Relaxed structures from a DFT study of the reaction OH* + CF3COOH → O2CCF3* + H2O (surface group's replacement) on hydroxylated β-Ga2O3(010), with 5.8 terminal OH and 5.8 bridging OH per nm²

They can include metastable forms and reference structures, such as a clean host or a free molecule. Learned potentials proposed many of the starting structures, and made any amorphous part.

A slab (C2F3Ga48H31O89), relaxed in r2SCAN+rVV10 with the first 64 atoms held:
173
Lattice="11.595 0 0 -2.9132 11.8541 0 0 0 30" pbc="T T F"
H 0.086 2.013 6
H 5.876 2.017 6.003
H 3.481 5.823 6.08
H 9.279 5.826 6.08
H 0.776 6.104 6.14
H 6.575 6.106 6.142
H 3.143 9.469 6.338
H 8.938 9.467 6.337
O 2.661 6.245 6.365
O 8.458 6.245 6.366
O -0.102 5.953 6.536
O 5.697 5.956 6.537
O 2.764 10.25 6.752
O 8.56 10.249 6.75
O -0.211 1.915 6.909
O 5.583 1.913 6.912
H -0.789 7.461 7.335
H 5.008 7.463 7.335
H 4.661 0.448 7.402
H 10.461 0.448 7.402
H -1.98 11.414 7.382
H 3.818 11.414 7.382
H 4.384 3.201 7.571
H 10.173 3.206 7.567
Ga 0.117 4.928 8.009
Ga 5.914 4.929 8.009
Ga 2.827 6.977 7.999
Ga 8.624 6.977 8
O 1.466 0.061 8.066
O 7.263 0.061 8.067
O -1.32 7.886 8.054
O 4.477 7.888 8.054
O 1.3 11.826 8.139
O 7.098 11.827 8.137
O 1.547 3.789 8.156
O 7.344 3.789 8.156
O 4.306 3.982 8.152
O 10.102 3.982 8.155
O 1.374 8.075 8.207
O 7.172 8.075 8.207
Ga 1.709 9.922 8.244
Ga 7.506 9.922 8.243
Ga 1.116 1.959 8.26
Ga 6.912 1.959 8.261
Ga 2.921 4.041 9.534
Ga 8.717 4.042 9.535
Ga 4.236 1.048 9.645
Ga 10.034 1.049 9.644
O 2.686 2.036 9.598
O 8.483 2.036 9.598
O 0.06 5.902 9.586
O 5.857 5.903 9.587
O 2.857 5.961 9.554
O 8.654 5.961 9.555
Ga -0.029 7.827 9.558
Ga 5.768 7.827 9.558
O 0.17 9.835 9.603
O 5.967 9.835 9.604
Ga -1.381 10.825 9.586
Ga 4.416 10.825 9.586
O 2.834 9.941 9.747
O 8.632 9.941 9.747
O 0.026 1.931 9.768
O 5.823 1.93 9.769
O 9.947 3.973 11.047
O -1.29 7.88 11.041
O 4.504 7.877 11.048
O 7.337 3.847 11.13
O 1.543 3.852 11.133
O 4.147 3.984 11.05
Ga -0.039 4.836 11.068
Ga 5.762 4.839 11.069
Ga 2.897 6.998 11.076
Ga 8.696 7.007 11.07
O 1.332 8.012 11.137
O 7.126 8.013 11.139
O 4.277 0.048 11.19
O 10.071 0.049 11.187
Ga 1.332 1.869 11.219
Ga 7.125 1.867 11.221
Ga 1.554 9.992 11.214
Ga 7.343 9.992 11.209
O -1.4 11.814 11.156
O 4.394 11.812 11.159
Ga 2.976 4.047 12.561
Ga 8.777 4.04 12.559
O 0.055 5.898 12.568
O 5.845 5.901 12.572
O 2.827 5.972 12.609
O 8.615 5.955 12.581
Ga -0.116 7.814 12.564
Ga 5.668 7.818 12.573
O 0.094 9.799 12.647
O 5.889 9.797 12.641
Ga 4.349 1.067 12.734
Ga 10.149 1.074 12.725
O 0.171 1.928 12.738
O 5.965 1.926 12.741
O 2.771 2.061 12.658
O 8.569 2.061 12.656
O 2.713 9.926 12.747
O 8.505 9.945 12.74
Ga -1.475 10.812 12.711
Ga 4.32 10.813 12.718
O 4.275 3.999 14.003
O 10.083 4.015 14.002
O -1.406 7.841 14.01
Ga 0.079 4.898 14.094
Ga 5.865 4.879 14.082
Ga 8.619 6.938 14.13
Ga 2.826 6.993 14.144
O 4.434 7.828 14.087
O 7.075 7.938 14.15
O 10.06 0.049 14.246
O 1.628 3.905 14.176
O 7.426 3.908 14.164
O 1.248 7.941 14.162
Ga 1.434 9.955 14.229
Ga 7.246 9.986 14.218
O 4.261 0.028 14.251
Ga 1.397 1.886 14.258
Ga 7.202 1.891 14.259
O -1.441 11.822 14.263
O 4.347 11.827 14.267
Ga 3.188 3.967 15.508
Ga 9 3.994 15.516
Ga 5.674 7.848 15.536
Ga -0.317 7.851 15.539
O 5.834 9.718 15.532
O 0.006 1.968 15.637
O 5.796 1.979 15.629
O 2.771 2.145 15.635
O 8.567 2.168 15.634
O 5.83 5.916 15.617
O 0.094 5.956 15.619
O 0.032 9.692 15.586
O 2.821 5.876 15.664
O 8.624 5.879 15.672
O 2.733 9.858 15.713
O 8.534 9.888 15.726
Ga 4.203 1.006 15.825
Ga 9.992 1.022 15.825
Ga -1.415 10.8 15.816
Ga 4.372 10.775 15.808
H -0.045 2.741 16.228
H 5.782 2.728 16.246
H 5.383 5.406 16.338
H -0.376 5.466 16.337
H 3.258 6.302 16.419
H 9.146 6.401 16.36
H 2.21 10.203 16.469
H 7.994 10.262 16.461
O 10.323 4.047 16.868
O 4.46 4.083 16.905
O -1.411 7.504 16.998
O 4.418 7.704 17.181
O 4.437 0.001 17.301
O 7.306 11.847 17.286
H -1.864 8.259 17.385
O -1.251 11.548 17.439
O 4.546 11.529 17.428
O 6.59 7.825 17.522
H 0.828 0.08 17.735
H 0.652 11.698 17.706
H 6.433 11.689 17.688
H 6.615 0.014 17.753
H 4.156 3.945 17.806
H 10.021 4.054 17.78
C 5.43 7.732 17.951
C 5.156 7.578 19.455
F 4.764 6.305 19.685
F 4.178 8.389 19.854
F 6.239 7.816 20.185

A slab (C2F3Ga48H31O89), relaxed in r2SCAN+rVV10 with the first 64 atoms held:
173
Lattice="11.595 0 0 -2.9132 11.8541 0 0 0 30" pbc="T T F"
H 0.086 2.013 6
H 5.876 2.017 6.003
H 3.481 5.823 6.08
H 9.279 5.826 6.08
H 0.776 6.104 6.14
H 6.575 6.106 6.142
H 3.143 9.469 6.338
H 8.938 9.467 6.337
O 2.661 6.245 6.365
O 8.458 6.245 6.366
O -0.102 5.953 6.536
O 5.697 5.956 6.537
O 2.764 10.25 6.752
O 8.56 10.249 6.75
O -0.211 1.915 6.909
O 5.583 1.913 6.912
H -0.789 7.461 7.335
H 5.008 7.463 7.335
H 4.661 0.448 7.402
H 10.461 0.448 7.402
H -1.98 11.414 7.382
H 3.818 11.414 7.382
H 4.384 3.201 7.571
H 10.173 3.206 7.567
Ga 0.117 4.928 8.009
Ga 5.914 4.929 8.009
Ga 2.827 6.977 7.999
Ga 8.624 6.977 8
O 1.466 0.061 8.066
O 7.263 0.061 8.067
O -1.32 7.886 8.054
O 4.477 7.888 8.054
O 1.3 11.826 8.139
O 7.098 11.827 8.137
O 1.547 3.789 8.156
O 7.344 3.789 8.156
O 4.306 3.982 8.152
O 10.102 3.982 8.155
O 1.374 8.075 8.207
O 7.172 8.075 8.207
Ga 1.709 9.922 8.244
Ga 7.506 9.922 8.243
Ga 1.116 1.959 8.26
Ga 6.912 1.959 8.261
Ga 2.921 4.041 9.534
Ga 8.717 4.042 9.535
Ga 4.236 1.048 9.645
Ga 10.034 1.049 9.644
O 2.686 2.036 9.598
O 8.483 2.036 9.598
O 0.06 5.902 9.586
O 5.857 5.903 9.587
O 2.857 5.961 9.554
O 8.654 5.961 9.555
Ga -0.029 7.827 9.558
Ga 5.768 7.827 9.558
O 0.17 9.835 9.603
O 5.967 9.835 9.604
Ga -1.381 10.825 9.586
Ga 4.416 10.825 9.586
O 2.834 9.941 9.747
O 8.632 9.941 9.747
O 0.026 1.931 9.768
O 5.823 1.93 9.769
O 4.148 3.986 11.049
O -1.29 7.877 11.044
O 4.506 7.879 11.044
O 1.541 3.85 11.125
O 7.334 3.852 11.135
O 9.942 3.98 11.051
Ga -0.038 4.833 11.063
Ga 5.758 4.845 11.078
Ga 2.898 7.002 11.072
Ga 8.696 7.005 11.071
O 1.33 8.011 11.14
O 7.128 8.013 11.136
O 4.277 0.045 11.188
O 10.07 0.049 11.188
Ga 1.333 1.867 11.216
Ga 7.123 1.87 11.224
Ga 1.554 9.991 11.213
Ga 7.344 9.994 11.209
O -1.4 11.81 11.157
O 4.396 11.814 11.159
O 2.777 2.06 12.643
Ga 2.973 4.045 12.56
Ga 8.767 4.049 12.563
O 0.056 5.895 12.567
O 5.848 5.908 12.584
O 2.821 5.967 12.594
O 8.609 5.964 12.591
Ga -0.119 7.809 12.567
Ga 5.677 7.821 12.563
O 5.889 9.796 12.644
Ga 4.352 1.067 12.731
Ga 10.144 1.077 12.727
O 0.167 1.928 12.73
O 5.967 1.927 12.744
O 8.567 2.072 12.663
O 0.094 9.785 12.652
O 2.713 9.928 12.741
O 8.511 9.93 12.738
Ga -1.472 10.805 12.709
Ga 4.32 10.816 12.719
O 4.28 4.04 13.996
O 10.069 4.032 14.01
O -1.389 7.804 14.036
O 1.622 3.88 14.147
Ga 0.079 4.868 14.072
Ga 5.869 4.912 14.118
Ga 2.823 6.951 14.147
Ga 8.605 6.952 14.14
O 4.399 7.833 14.051
O 4.252 0.03 14.242
O 10.071 0.048 14.245
Ga 1.403 1.882 14.246
O 7.418 3.926 14.191
O 1.257 7.924 14.191
O 7.056 7.946 14.159
Ga 1.446 9.965 14.227
Ga 7.256 9.982 14.219
Ga 7.196 1.891 14.27
O -1.447 11.818 14.255
O 4.373 11.826 14.265
Ga 3.24 3.936 15.525
Ga 8.992 4 15.528
Ga -0.279 7.86 15.545
Ga 5.556 7.892 15.518
O 5.808 1.95 15.631
O 0.008 1.973 15.626
O 2.777 2.127 15.603
O 8.578 2.174 15.634
O 0.172 5.907 15.65
O 5.842 6.006 15.638
O 0.039 9.7 15.576
O 5.861 9.725 15.553
O 2.77 5.837 15.689
O 8.632 5.896 15.689
O 2.745 9.913 15.686
O 8.543 9.884 15.728
Ga 4.21 0.993 15.833
Ga 9.997 1.024 15.824
Ga -1.407 10.805 15.812
Ga 4.39 10.795 15.827
H 1.816 5.883 15.948
H -0.006 2.724 16.242
H 5.756 2.706 16.249
H -0.356 5.412 16.341
H 5.471 5.506 16.399
H 9.169 6.402 16.37
H 2.221 10.22 16.459
H 8.009 10.295 16.451
O 4.549 3.916 16.841
O 10.334 4.082 16.865
O -1.334 7.483 17.016
O 4.449 8.009 17.073
O 1.525 11.822 17.293
O 7.333 11.839 17.275
O -1.251 11.537 17.441
O 4.583 11.601 17.415
H -1.658 8.25 17.496
F 1.863 7.959 17.616
H 0.829 0.069 17.737
H 6.658 0.101 17.738
H 4.37 4.365 17.678
H 0.661 11.687 17.718
H 6.465 11.689 17.692
H 10.046 4.132 17.781
C 4.109 7.101 17.91
O 4.771 6.173 18.335
C 2.661 7.264 18.453
F 2.092 6.061 18.629
F 2.667 7.898 19.627

A slab (C2F3Ga48H31O89), relaxed in r2SCAN+rVV10 with the first 64 atoms held:
173
Lattice="11.595 0 0 -2.9132 11.8541 0 0 0 30" pbc="T T F"
H 0.086 2.013 6
H 5.876 2.017 6.003
H 3.481 5.823 6.08
H 9.279 5.826 6.08
H 0.776 6.104 6.14
H 6.575 6.106 6.142
H 3.143 9.469 6.338
H 8.938 9.467 6.337
O 2.661 6.245 6.366
O 8.458 6.245 6.366
O -0.102 5.953 6.536
O 5.697 5.956 6.538
O 8.56 10.249 6.75
O 2.764 10.25 6.752
O -0.211 1.915 6.909
O 5.583 1.913 6.912
H -0.789 7.461 7.334
H 5.008 7.463 7.335
H 4.661 0.448 7.402
H 10.461 0.448 7.402
H -1.98 11.414 7.382
H 3.818 11.414 7.382
H 4.384 3.201 7.571
H 10.173 3.206 7.567
Ga 0.117 4.928 8.009
Ga 5.914 4.929 8.009
Ga 2.827 6.977 7.999
Ga 8.624 6.977 8
O 1.466 0.061 8.066
O 7.262 0.062 8.067
O -1.32 7.886 8.054
O 4.476 7.888 8.054
O 1.3 11.826 8.138
O 7.098 11.827 8.137
O 1.547 3.789 8.156
O 7.344 3.789 8.156
O 4.306 3.982 8.152
O 10.102 3.982 8.155
O 1.374 8.075 8.206
O 7.172 8.075 8.206
Ga 1.709 9.922 8.244
Ga 7.506 9.922 8.244
Ga 1.116 1.959 8.26
Ga 6.912 1.959 8.261
Ga 2.921 4.041 9.534
Ga 8.717 4.042 9.535
Ga 4.236 1.048 9.644
Ga 10.034 1.049 9.644
O 2.686 2.036 9.598
O 8.483 2.036 9.598
O 0.06 5.902 9.586
O 5.857 5.903 9.587
O 2.857 5.961 9.554
O 8.654 5.961 9.554
Ga -0.03 7.827 9.558
Ga 5.768 7.827 9.558
O 0.17 9.834 9.603
O 5.967 9.835 9.604
Ga -1.381 10.825 9.586
Ga 4.416 10.825 9.586
O 2.834 9.941 9.747
O 8.632 9.941 9.747
O 0.026 1.931 9.768
O 5.823 1.93 9.769
O 9.948 3.975 11.047
O -1.289 7.88 11.04
O 1.545 3.853 11.138
O 7.336 3.851 11.128
O 4.149 3.988 11.054
Ga -0.037 4.837 11.069
Ga 5.762 4.848 11.08
Ga 2.898 6.996 11.076
Ga 8.698 7.007 11.068
O 4.507 7.874 11.052
O 1.331 8.009 11.135
O 7.127 8.01 11.141
O 4.278 0.045 11.186
O 10.071 0.049 11.187
Ga 1.33 1.872 11.221
Ga 7.124 1.872 11.216
Ga 1.55 9.988 11.209
Ga 7.345 9.991 11.211
O -1.401 11.816 11.156
O 4.392 11.817 11.152
O 8.569 2.062 12.648
Ga 2.985 4.049 12.573
Ga 8.776 4.046 12.559
O 0.055 5.895 12.573
O 5.842 5.895 12.596
O 2.831 5.975 12.612
O 8.615 5.959 12.58
Ga -0.117 7.812 12.565
Ga 5.672 7.813 12.579
O 0.09 9.803 12.642
O 5.894 9.794 12.639
Ga 4.346 1.064 12.726
Ga 10.152 1.076 12.723
O 0.175 1.927 12.744
O 5.956 1.936 12.742
O 2.772 2.06 12.655
O 2.712 9.919 12.739
O 8.504 9.946 12.743
Ga -1.478 10.815 12.712
Ga 4.32 10.801 12.696
O 4.274 3.977 14.02
O 10.081 4.012 14.004
O -1.412 7.847 14.007
Ga 0.078 4.894 14.099
Ga 5.856 4.87 14.117
Ga 8.615 6.942 14.129
Ga 2.828 7.02 14.133
O 4.438 7.853 14.088
O 1.239 7.951 14.149
O 4.274 0.028 14.244
O 10.071 0.052 14.245
Ga 7.206 1.895 14.229
O 1.627 3.897 14.189
O 7.427 3.908 14.153
O 7.071 7.943 14.162
Ga 1.425 9.954 14.217
Ga 7.242 9.988 14.222
O 4.365 11.824 14.23
Ga 1.419 1.889 14.262
O -1.431 11.824 14.265
Ga 3.178 3.99 15.537
Ga 8.984 3.995 15.512
Ga 5.67 7.84 15.549
Ga -0.329 7.854 15.539
O 5.831 9.73 15.549
O 2.82 2.144 15.626
O 8.57 2.16 15.618
O 2.796 5.909 15.627
O 5.793 5.906 15.648
O 0.078 5.96 15.617
O 0.032 9.693 15.587
O 0.033 1.959 15.656
O 5.885 1.963 15.731
O 8.608 5.879 15.667
O 2.732 9.849 15.707
O 8.534 9.9 15.728
Ga 4.25 1.014 15.814
Ga 10.007 1.032 15.816
Ga -1.411 10.807 15.819
Ga 4.363 10.78 15.769
H -0.025 2.738 16.239
H 5.289 5.404 16.35
H -0.391 5.471 16.336
H 6.45 1.605 16.448
H 3.162 6.304 16.433
H 9.122 6.402 16.361
H 2.195 10.194 16.453
H 7.992 10.249 16.471
O 10.306 4.039 16.862
O 4.198 4.338 17.047
O -1.429 7.507 16.994
O 4.448 7.794 17.215
O 10.182 0.008 17.29
O 1.515 11.85 17.297
O 4.379 11.804 17.268
H -1.88 8.26 17.388
O -1.238 11.541 17.447
H 4.532 3.569 17.516
O 6.632 7.841 17.491
H 0.864 0.119 17.74
H 0.63 11.713 17.683
H 6.399 11.738 17.7
H 10.01 4.072 17.775
H 3.549 11.692 17.755
C 5.48 7.825 17.957
C 5.25 7.894 19.475
F 4.804 9.12 19.792
F 4.333 7.001 19.856
F 6.373 7.665 20.151

A slab (C2F3Ga48H31O89), relaxed in r2SCAN+rVV10 with the first 64 atoms held:
173
Lattice="11.595 0 0 -2.9132 11.8541 0 0 0 30" pbc="T T F"
H 0.086 2.013 6
H 5.876 2.017 6.003
H 3.481 5.823 6.08
H 9.279 5.826 6.08
H 0.776 6.104 6.14
H 6.575 6.106 6.142
H 3.143 9.469 6.338
H 8.938 9.467 6.337
O 2.661 6.245 6.365
O 8.458 6.245 6.366
O -0.102 5.953 6.536
O 5.697 5.956 6.537
O 2.764 10.25 6.752
O 8.56 10.249 6.75
O -0.211 1.915 6.909
O 5.583 1.913 6.912
H -0.789 7.461 7.335
H 5.008 7.463 7.335
H 4.661 0.448 7.402
H 10.461 0.448 7.402
H -1.98 11.414 7.382
H 3.818 11.414 7.382
H 4.384 3.201 7.571
H 10.173 3.206 7.567
Ga 0.117 4.928 8.009
Ga 5.914 4.929 8.009
Ga 2.827 6.977 7.999
Ga 8.624 6.977 8
O 1.466 0.061 8.066
O 7.263 0.061 8.067
O -1.32 7.886 8.054
O 4.477 7.888 8.054
O 1.3 11.826 8.139
O 7.098 11.827 8.137
O 1.547 3.789 8.156
O 7.344 3.789 8.156
O 4.306 3.982 8.152
O 10.102 3.982 8.155
O 1.374 8.075 8.207
O 7.172 8.075 8.207
Ga 1.709 9.922 8.244
Ga 7.506 9.922 8.243
Ga 1.116 1.959 8.26
Ga 6.912 1.959 8.261
Ga 2.921 4.041 9.534
Ga 8.717 4.042 9.535
Ga 4.236 1.048 9.645
Ga 10.034 1.049 9.644
O 2.686 2.036 9.598
O 8.483 2.036 9.598
O 0.06 5.902 9.586
O 5.857 5.903 9.587
O 2.857 5.961 9.554
O 8.654 5.961 9.555
Ga -0.029 7.827 9.558
Ga 5.768 7.827 9.558
O 0.17 9.835 9.603
O 5.967 9.835 9.604
Ga -1.381 10.825 9.586
Ga 4.416 10.825 9.586
O 2.834 9.941 9.747
O 8.632 9.941 9.747
O 0.026 1.931 9.768
O 5.823 1.93 9.769
O 4.147 3.984 11.05
O 9.947 3.973 11.047
O -1.29 7.879 11.041
O 4.504 7.878 11.048
O 7.337 3.847 11.13
O 1.543 3.852 11.133
Ga -0.039 4.836 11.068
Ga 5.762 4.839 11.068
Ga 2.897 6.998 11.076
Ga 8.696 7.007 11.07
O 1.332 8.012 11.137
O 7.126 8.013 11.139
O 4.277 0.048 11.19
O 10.072 0.049 11.187
Ga 1.332 1.868 11.219
Ga 7.125 1.867 11.221
Ga 1.554 9.992 11.214
Ga 7.344 9.992 11.209
O -1.4 11.814 11.156
O 4.394 11.812 11.159
Ga 2.976 4.047 12.561
Ga 8.777 4.039 12.56
O 0.055 5.898 12.568
O 5.845 5.901 12.572
O 2.827 5.973 12.609
O 8.615 5.954 12.581
Ga -0.116 7.814 12.564
Ga 5.669 7.819 12.573
O 0.094 9.798 12.647
O 5.889 9.797 12.642
Ga 4.349 1.066 12.734
Ga 10.149 1.074 12.725
O 0.171 1.928 12.738
O 5.965 1.926 12.742
O 2.771 2.06 12.657
O 8.569 2.061 12.656
O 2.713 9.926 12.746
O 8.505 9.945 12.74
Ga -1.475 10.812 12.711
Ga 4.32 10.813 12.718
O 4.276 3.998 14.002
O 10.084 4.016 14.002
O -1.406 7.84 14.01
Ga 0.079 4.898 14.094
Ga 5.866 4.878 14.081
Ga 8.619 6.937 14.13
Ga 2.826 6.992 14.145
O 4.434 7.829 14.087
O 10.06 0.049 14.247
O 1.629 3.905 14.175
O 7.426 3.908 14.163
O 1.249 7.941 14.162
O 7.075 7.938 14.15
Ga 1.435 9.955 14.229
Ga 7.246 9.986 14.219
O 4.261 0.028 14.252
Ga 1.398 1.886 14.258
Ga 7.202 1.891 14.259
O -1.44 11.822 14.263
O 4.347 11.826 14.267
Ga 3.189 3.967 15.508
Ga 9.001 3.994 15.516
Ga 5.674 7.848 15.537
Ga -0.317 7.851 15.538
O 5.835 9.718 15.534
O 0.006 1.968 15.636
O 5.796 1.979 15.629
O 2.771 2.145 15.635
O 8.567 2.168 15.634
O 5.83 5.916 15.615
O 0.095 5.956 15.619
O 0.032 9.691 15.586
O 2.821 5.875 15.664
O 8.624 5.879 15.672
O 2.734 9.857 15.714
O 8.535 9.888 15.727
Ga 4.204 1.006 15.826
Ga 9.992 1.022 15.825
Ga -1.414 10.8 15.816
Ga 4.373 10.775 15.809
H -0.042 2.74 16.229
H 5.783 2.727 16.247
H 5.384 5.404 16.335
H -0.375 5.466 16.337
H 3.26 6.303 16.418
H 9.146 6.401 16.36
H 2.21 10.202 16.469
H 7.995 10.261 16.462
O 10.324 4.046 16.868
O 4.463 4.082 16.904
O -1.41 7.504 16.999
O 4.417 7.696 17.182
O 4.437 0 17.301
O 7.307 11.848 17.287
H -1.863 8.259 17.386
O -1.251 11.549 17.439
O 4.546 11.532 17.427
O 6.589 7.816 17.522
H 0.828 0.08 17.734
H 0.653 11.699 17.707
H 6.434 11.69 17.688
H 6.615 0.018 17.75
H 4.157 3.958 17.806
H 10.022 4.059 17.78
C 5.43 7.716 17.951
C 5.161 7.537 19.453
F 4.787 6.255 19.664
F 4.172 8.327 19.868
F 6.242 7.778 20.186
